Relaxed crystal structures

TlNbOBr4 (C2), relaxed in vdW-DF-cx:
{"group": "C2", "cell": {"a": 13.098, "b": 3.949, "c": 7.618, "beta": 107.32}, "sites": [["Tl", "2a", 0, 0, 0], ["Nb", "2b", 0, 0.5497, 0.5], ["O", "2b", 0, 1.0027, 0.5], ["Br", "4c", 0.1425, 0.4909, 0.3352], ["Br", "4c", 0.1458, 0.4909, 0.809]]}

NbOCl2 (C2), relaxed in vdW-DF-cx:
{"group": "C2", "cell": {"a": 13.168, "b": 3.877, "c": 6.672, "beta": 105.33}, "sites": [["Nb", "4c", -0.0002, 0.535, 0.2197], ["O", "4c", -0.0008, 0.0051, 0.228], ["Cl", "4c", 0.1528, 0.4992, 0.0807], ["Cl", "4c", 0.1323, 0.4929, 0.5683]]}

NbO2I (Ama2), relaxed in vdW-DF-cx:
{"group": "Ama2", "cell": {"a": 3.769, "b": 20.77, "c": 3.907}, "sites": [["Nb", "4b", 0.25, 0.067, 0.547], ["O", "4b", 0.25, 0.074, 0.0087], ["O", "4b", 0.25, 0.9677, 0.5036], ["I", "4b", 0.25, 0.8238, 0.499]]}

AgNbO3 (P4mm), relaxed in vdW-DF-cx:
{"group": "P4mm", "cell": {"a": 3.936, "c": 4.028}, "sites": [["Ag", "1a", 0, 0, 0.06], ["Nb", "1b", 0.5, 0.5, 0.5656], ["O", "1b", 0.5, 0.5, 0.028], ["O", "2c", 0.5, 0, 0.5173]]}

TlNbO3 (P4mm), relaxed in vdW-DF-cx:
{"group": "P4mm", "cell": {"a": 3.995, "c": 4.309}, "sites": [["Tl", "1a", 0, 0, 0.08], ["Nb", "1b", 0.5, 0.5, 0.5955], ["O", "1b", 0.5, 0.5, 0.0187], ["O", "2c", 0.5, 0, 0.5365]]}

TlNbO3 (P4mm), relaxed in r2SCAN:
{"group": "P4mm", "cell": {"a": 3.84, "c": 5.461}, "sites": [["Tl", "1a", 0, 0, 0.08], ["Nb", "1b", 0.5, 0.5, 0.5576], ["O", "1b", 0.5, 0.5, -0.1177], ["O", "2c", 0.5, 0, 0.4649]]}

NbO2Br (Ama2), relaxed in vdW-DF-cx:
{"group": "Ama2", "cell": {"a": 3.691, "b": 19.413, "c": 3.886}, "sites": [["Nb", "4b", 0.25, 0.0734, 0.547], ["O", "4b", 0.25, 0.0815, 0.0104], ["O", "4b", 0.25, 0.9666, 0.5059], ["Br", "4b", 0.25, 0.8211, 0.5019]]}

InNbO2Cl2 (Amm2), relaxed in vdW-DF-cx:
{"group": "Amm2", "cell": {"a": 8.332, "b": 5.513, "c": 5.548}, "sites": [["In", "2a", 0, 0, 0], ["Nb", "2b", 0.5, 0, 0.4484], ["O", "4e", 0.5, 0.2478, 0.7367], ["Cl", "4c", 0.2028, 0, 0.4934]]}

RhNbO4 (Cmm2), relaxed in vdW-DF-cx:
{"group": "Cmm2", "cell": {"a": 6.496, "b": 6.599, "c": 3.107}, "sites": [["Nb", "2a", 0, 0, 0.05], ["Rh", "2b", 0, 0.5, 0.5166], ["O", "4d", 0.3035, 0, 0.0103], ["O", "4e", 0, 0.195, 0.5205]]}

RhNbO4 (I-4m2), relaxed in vdW-DF-cx:
{"group": "I-4m2", "cell": {"a": 3.968, "c": 9.439}, "sites": [["Nb", "2a", 0, 0, 0], ["Rh", "2c", 0, 0.5, 0.25], ["O", "4e", 0, 0, 0.2083], ["O", "4f", 0, 0.5, 0.0326]]}

NbReO6 (I4mm), relaxed in vdW-DF-cx:
{"group": "I4mm", "cell": {"a": 5.385, "c": 7.863}, "sites": [["Re", "2a", 0, 0, 0.034], ["Nb", "2a", 0, 0, 0.5396], ["O", "2a", 0, 0, 0.2566], ["O", "2a", 0, 0, 0.7674], ["O", "8c", 0.2419, 0.2419, 0.01]]}

NbReO6 (R3), relaxed in vdW-DF-cx:
{"group": "R3", "cell": {"a": 5.243, "c": 13.397}, "sites": [["Re", "3a", 0, 0, 0.016], ["Nb", "3a", 0, 0, 0.5212], ["O", "9b", 0.2448, 0.3257, 0.0828], ["O", "9b", -0.2417, -0.3209, -0.0784]]}

NbTcO6 (R3), relaxed in vdW-DF-cx:
{"group": "R3", "cell": {"a": 5.192, "c": 13.411}, "sites": [["Tc", "3a", 0, 0, 0.018], ["Nb", "3a", 0, 0, 0.5236], ["O", "9b", 0.2555, 0.3239, 0.0814], ["O", "9b", -0.2537, -0.3202, -0.0793]]}

NbTcO6 (P1), relaxed in vdW-DF-cx:
{"group": "P1", "cell": {"a": 5.182, "b": 5.209, "c": 5.34, "alpha": 91.79, "beta": 117.56, "gamma": 119.02}, "sites": [["Nb", "1a", 0, 0, 0], ["Tc", "1a", 0.9935, 0.4829, 0.5102], ["O", "1a", 0.1333, 0.2527, 0.7955], ["O", "1a", 0.1404, 0.3413, 0.3232], ["O", "1a", 0.533, 0.8272, 0.7955], ["O", "1a", 0.5585, 0.1602, 0.3058], ["O", "1a", 0.9562, 0.7374, 0.3142], ["O", "1a", 0.9673, 0.6468, 0.8012]]}
